Relaxed crystal structures

YCuSb2 (P4/nmm), no spin, relaxed in r2SCAN:
{"group": "P4/nmm", "origin": 2, "cell": {"a": 4.255, "c": 10.105}, "sites": [["Y", "2c", 0.25, 0.25, 0.2531], ["Cu", "2a", 0.75, 0.25, 0], ["Sb", "2b", 0.75, 0.25, 0.5], ["Sb", "2c", 0.25, 0.25, 0.843]]}

Th3CuSb6 (P4/nmm), relaxed in r2SCAN:
{"group": "P4/nmm", "origin": 2, "cell": {"a": 4.411, "c": 28.338}, "sites": [["Cu", "2a", 0.75, 0.25, 0], ["Sb", "2c", 0.25, 0.25, 0.9467], ["Th", "2c", 0.25, 0.25, 0.0891], ["Sb", "4f", 0.75, 0.25, 0.1755], ["Th", "2c", 0.25, 0.25, 0.7344], ["Sb", "2c", 0.25, 0.25, 0.2941], ["Sb", "2c", 0.25, 0.25, 0.6187], ["Th", "2c", 0.25, 0.25, 0.4097], ["Sb", "2b", 0.75, 0.25, 0.5]]}

K4Cu2Sb3Te8 (R-3m), relaxed in r2SCAN:
{"group": "R-3m", "cell": {"a": 4.388, "c": 101.165}, "sites": [["Cu", "6c", 0, 0, 0.3414], ["Te", "6c", 0, 0, 0.684], ["K", "6c", 0, 0, 0.3755], ["Te", "6c", 0, 0, 0.0663], ["Sb", "6c", 0, 0, 0.7504], ["Te", "6c", 0, 0, 0.4344], ["K", "6c", 0, 0, 0.1252], ["Te", "6c", 0, 0, 0.816], ["Sb", "3b", 0, 0, 0.5]]}

K4Cu2Sb3Te8 (P-3m1), relaxed in r2SCAN:
{"group": "P-3m1", "cell": {"a": 4.421, "c": 33.158}, "sites": [["Cu", "2d", "2/3", "1/3", 0.0289], ["Te", "2d", "1/3", "2/3", 0.0503], ["K", "2c", 0, 0, 0.1223], ["Te", "2d", "2/3", "1/3", 0.1958], ["Sb", "2d", "1/3", "2/3", 0.2482], ["Te", "2c", 0, 0, 0.3008], ["K", "2d", "2/3", "1/3", 0.3741], ["Te", "2d", "1/3", "2/3", 0.4475], ["Sb", "1b", 0, 0, 0.5]]}

Rb4Cu2Sb3Te8 (P-3m1), relaxed in r2SCAN:
{"group": "P-3m1", "cell": {"a": 4.447, "c": 34.439}, "sites": [["Cu", "2d", "2/3", "1/3", 0.0283], ["Te", "2d", "1/3", "2/3", 0.0479], ["Rb", "2c", 0, 0, 0.1225], ["Te", "2d", "2/3", "1/3", 0.1983], ["Sb", "2d", "1/3", "2/3", 0.2484], ["Te", "2c", 0, 0, 0.2987], ["Rb", "2d", "2/3", "1/3", 0.3742], ["Te", "2d", "1/3", "2/3", 0.4498], ["Sb", "1b", 0, 0, 0.5]]}

K4Cu4Sn5Sb7 (R3m), relaxed in r2SCAN:
{"group": "R3m", "cell": {"a": 4.316, "c": 110.041}, "sites": [["Cu", "3a", 0, 0, 0.0115], ["Cu", "3a", 0, 0, 0.9886], ["Cu", "3a", 0, 0, 0.3277], ["Cu", "3a", 0, 0, 0.6724], ["Sb", "3a", 0, 0, 0.3519], ["Sb", "3a", 0, 0, 0.6482], ["K", "3a", 0, 0, 0.7087], ["Sb", "3a", 0, 0, 0.065], ["Sn", "3a", 0, 0, 0.4116], ["Sn", "3a", 0, 0, 0.7664], ["Sb", "3a", 0, 0, 0.113], ["K", "3a", 0, 0, 0.4698], ["Sb", "3a", 0, 0, 0.8264], ["Sn", "3a", 0, 0, 0.1728], ["K", "3a", 0, 0, 0.5306], ["Sb", "3a", 0, 0, 0.8872], ["Sn", "3a", 0, 0, 0.2337], ["Sn", "3a", 0, 0, 0.5886], ["Sb", "3a", 0, 0, 0.9352], ["K", "3a", 0, 0, 0.2914]]}

K6Cu2Sn5Sb7 (P3m1), no spin, relaxed in r2SCAN:
{"group": "P3m1", "cell": {"a": 4.401, "c": 40.792}, "sites": [["Cu", "1c", "2/3", "1/3", 0.0221], ["Cu", "1b", "1/3", "2/3", 0.9635], ["Sb", "1b", "1/3", "2/3", 0.0273], ["Sb", "1c", "2/3", "1/3", 0.9583], ["K", "1a", 0, 0, 0.0892], ["K", "1a", 0, 0, 0.8962], ["Sn", "1c", "2/3", "1/3", 0.1546], ["Sn", "1b", "1/3", "2/3", 0.8311], ["Sb", "1b", "1/3", "2/3", 0.1894], ["Sb", "1c", "2/3", "1/3", 0.7963], ["K", "1a", 0, 0, 0.2508], ["K", "1a", 0, 0, 0.7346], ["Sn", "1c", "2/3", "1/3", 0.3156], ["Sn", "1b", "1/3", "2/3", 0.6701], ["Sb", "1b", "1/3", "2/3", 0.3504], ["Sb", "1c", "2/3", "1/3", 0.6353], ["K", "1a", 0, 0, 0.412], ["K", "1a", 0, 0, 0.5733], ["Sn", "1c", "2/3", "1/3", 0.4767], ["Sb", "1b", "1/3", "2/3", 0.5114]]}

K5Cu4Sn4Sb6 (R-3m), no spin, relaxed in r2SCAN:
{"group": "R-3m", "cell": {"a": 4.339, "c": 107.048}, "sites": [["Cu", "6c", 0, 0, 0.0118], ["Cu", "6c", 0, 0, 0.3394], ["Sb", "6c", 0, 0, 0.6855], ["K", "6c", 0, 0, 0.3756], ["Sn", "6c", 0, 0, 0.0672], ["Sb", "6c", 0, 0, 0.7473], ["K", "6c", 0, 0, 0.4378], ["Sn", "6c", 0, 0, 0.1294], ["Sb", "6c", 0, 0, 0.8095], ["K", "3b", 0, 0, 0.5]]}

K4Cu4Sn5Sb7 (P3m1), no spin, relaxed in r2SCAN:
{"group": "P3m1", "cell": {"a": 4.347, "c": 37.863}, "sites": [["Cu", "1a", 0, 0, 0.0336], ["Cu", "1a", 0, 0, 0.9668], ["Cu", "1c", "2/3", "1/3", 0.0175], ["Cu", "1b", "1/3", "2/3", 0.9829], ["Sb", "1b", "1/3", "2/3", 0.0532], ["Sb", "1c", "2/3", "1/3", 0.9472], ["K", "1c", "2/3", "1/3", 0.119], ["K", "1b", "1/3", "2/3", 0.8814], ["Sb", "1a", 0, 0, 0.1875], ["Sb", "1a", 0, 0, 0.813], ["Sn", "1b", "1/3", "2/3", 0.2247], ["Sn", "1c", "2/3", "1/3", 0.7758], ["Sn", "1b", "1/3", "2/3", 0.3074], ["Sn", "1c", "2/3", "1/3", 0.6928], ["Sb", "1c", "2/3", "1/3", 0.3447], ["Sb", "1b", "1/3", "2/3", 0.6554], ["K", "1a", 0, 0, 0.4127], ["K", "1a", 0, 0, 0.5882], ["Sb", "1b", "1/3", "2/3", 0.4797], ["Sn", "1c", "2/3", "1/3", 0.5177]]}

K4Cu2Sb3Te8 (R3m), relaxed in r2SCAN:
{"group": "R3m", "cell": {"a": 4.399, "c": 100.667}, "sites": [["Cu", "3a", 0, 0, 0.6749], ["Cu", "3a", 0, 0, 0.3243], ["Te", "3a", 0, 0, 0.3502], ["K", "3a", 0, 0, 0.7088], ["Te", "3a", 0, 0, 0.3998], ["Sb", "3a", 0, 0, 0.0839], ["Te", "3a", 0, 0, 0.7679], ["K", "3a", 0, 0, 0.4589], ["Te", "3a", 0, 0, 0.1497], ["Sb", "3a", 0, 0, 0.8338], ["Te", "3a", 0, 0, 0.5178], ["K", "3a", 0, 0, 0.2088], ["Te", "3a", 0, 0, 0.8997], ["Sb", "3a", 0, 0, 0.5837], ["Te", "3a", 0, 0, 0.2678], ["K", "3a", 0, 0, 0.9587], ["Te", "3a", 0, 0, 0.6493]]}

K4Cu2Sb3Te8 (C2/m), no spin, relaxed in r2SCAN:
{"group": "C2/m", "cell": {"a": 7.666, "b": 4.413, "c": 33.167, "beta": 89.53}, "sites": [["Cu", "4i", 0.6843, 0, 0.0287], ["Te", "4i", 0.3475, 0, 0.0502], ["K", "4i", 0.0113, 0, 0.1223], ["Te", "4i", 0.6761, 0, 0.1958], ["Sb", "4i", 0.3413, 0, 0.2482], ["Te", "4i", 0.0064, 0, 0.3008], ["K", "4i", 0.6707, 0, 0.3742], ["Te", "4i", 0.3349, 0, 0.4475], ["Sb", "2c", 0, 0, 0.5]]}
